Relaxed structures: InS

Shear strain was applied to InS between [11-20] and [0001]. The strain is the decrease of the right angle between them, in hundredths of a radian. Only the atoms relaxed in the strained cells.

InS (R-3m), relaxed in PBEsol+D3 (GPAW):
{"group": "R-3m", "cell": {"a": 3.83, "c": 23.751}, "sites": [["In", "6c", 0, 0, 0.0579], ["S", "6c", 0, 0, 0.2258]]}

InS (R-3m), relaxed in r2SCAN+D3(BJ)-ATM (our DFT code):
{"group": "R-3m", "cell": {"a": 3.881, "c": 24.529}, "sites": [["In", "6c", 0, 0, 0.0569], ["S", "6c", 0, 0, 0.2291]]}

InS (R-3m), +1.5% shear strain between [11-20] and [0001], relaxed in HSE06+D3 (VASP):
{"group": "P-1", "cell": {"a": 3.875, "b": 3.875, "c": 8.599, "alpha": 89.58, "beta": 77.41, "gamma": 60.0}, "sites": [["In", "2i", 0.1077, 0.9486, 0.8325], ["S", "2i", 0.4713, 0.7598, 0.3057]]}

InS (R-3m), +1.5% shear strain between [11-20] and [0001], relaxed in LDA (SIESTA):
{"group": "P-1", "cell": {"a": 3.844, "b": 3.844, "c": 8.166, "alpha": 89.59, "beta": 76.81, "gamma": 60.0}, "sites": [["In", "2i", 0.1147, 0.9431, 0.8258], ["S", "2i", 0.4558, 0.7694, 0.3253]]}

InS (R-3m), +3% shear strain between [11-20] and [0001], relaxed in HSE06+D3 (VASP):
{"group": "P-1", "cell": {"a": 3.875, "b": 3.875, "c": 8.571, "alpha": 89.17, "beta": 77.79, "gamma": 60.01}, "sites": [["In", "2i", 0.1036, 0.9523, 0.8324], ["S", "2i", 0.4796, 0.7517, 0.3059]]}

InS (R-3m), +3% shear strain between [11-20] and [0001], relaxed in rVV10 (our DFT code):
{"group": "P-1", "cell": {"a": 3.953, "b": 3.953, "c": 8.375, "alpha": 89.17, "beta": 77.21, "gamma": 60.01}, "sites": [["In", "2i", 0.111, 0.9462, 0.8253], ["S", "2i", 0.4676, 0.7603, 0.3197]]}

InS (R-3m), +3% shear strain between [11-20] and [0001], relaxed in r2SCAN+D3(BJ) (our DFT code):
{"group": "P-1", "cell": {"a": 3.878, "b": 3.878, "c": 8.39, "alpha": 89.17, "beta": 77.49, "gamma": 60.01}, "sites": [["In", "2i", 0.1084, 0.9478, 0.8287], ["S", "2i", 0.4719, 0.7577, 0.3139]]}

InS (R-3m), +3% shear strain between [11-20] and [0001], relaxed in LDA (SIESTA):
{"group": "P-1", "cell": {"a": 3.844, "b": 3.844, "c": 8.139, "alpha": 89.17, "beta": 77.19, "gamma": 60.01}, "sites": [["In", "2i", 0.1127, 0.9443, 0.8258], ["S", "2i", 0.4625, 0.7637, 0.3253]]}

InS (R-3m), +4.5% shear strain between [11-20] and [0001], relaxed in HSE06+D3 (VASP):
{"group": "P-1", "cell": {"a": 3.875, "b": 3.875, "c": 8.544, "alpha": 88.75, "beta": 78.18, "gamma": 60.01}, "sites": [["In", "2i", 0.099, 0.956, 0.8324], ["S", "2i", 0.4886, 0.7437, 0.3059]]}

InS (R-3m), +4.5% shear strain between [11-20] and [0001], relaxed in rVV10 (our DFT code):
{"group": "P-1", "cell": {"a": 3.953, "b": 3.953, "c": 8.348, "alpha": 88.75, "beta": 77.59, "gamma": 60.01}, "sites": [["In", "2i", 0.1078, 0.9482, 0.8254], ["S", "2i", 0.4753, 0.7539, 0.3196]]}

InS (R-3m), +4.5% shear strain between [11-20] and [0001], relaxed in r2SCAN+D3(BJ) (our DFT code):
{"group": "P-1", "cell": {"a": 3.878, "b": 3.878, "c": 8.363, "alpha": 88.75, "beta": 77.88, "gamma": 60.01}, "sites": [["In", "2i", 0.1052, 0.95, 0.8287], ["S", "2i", 0.4796, 0.7511, 0.3138]]}

InS (R-3m), +4.5% shear strain between [11-20] and [0001], relaxed in PBEsol+D3 (GPAW):
{"group": "P-1", "cell": {"a": 3.831, "b": 3.831, "c": 8.138, "alpha": 88.75, "beta": 77.67, "gamma": 60.01}, "sites": [["In", "2i", 0.1096, 0.9462, 0.8264], ["S", "2i", 0.4714, 0.7568, 0.3224]]}

InS (R-3m), +4.5% shear strain between [11-20] and [0001], relaxed in r2SCAN+D3(BJ)-ATM (our DFT code):
{"group": "P-1", "cell": {"a": 3.882, "b": 3.882, "c": 8.396, "alpha": 88.75, "beta": 77.92, "gamma": 60.01}, "sites": [["In", "2i", 0.1043, 0.9508, 0.8293], ["S", "2i", 0.481, 0.7501, 0.3126]]}

InS (R-3m), +4.5% shear strain between [11-20] and [0001], relaxed in LDA (SIESTA):
{"group": "P-1", "cell": {"a": 3.844, "b": 3.844, "c": 8.112, "alpha": 88.75, "beta": 77.58, "gamma": 60.01}, "sites": [["In", "2i", 0.1103, 0.9451, 0.8258], ["S", "2i", 0.4694, 0.7584, 0.3251]]}
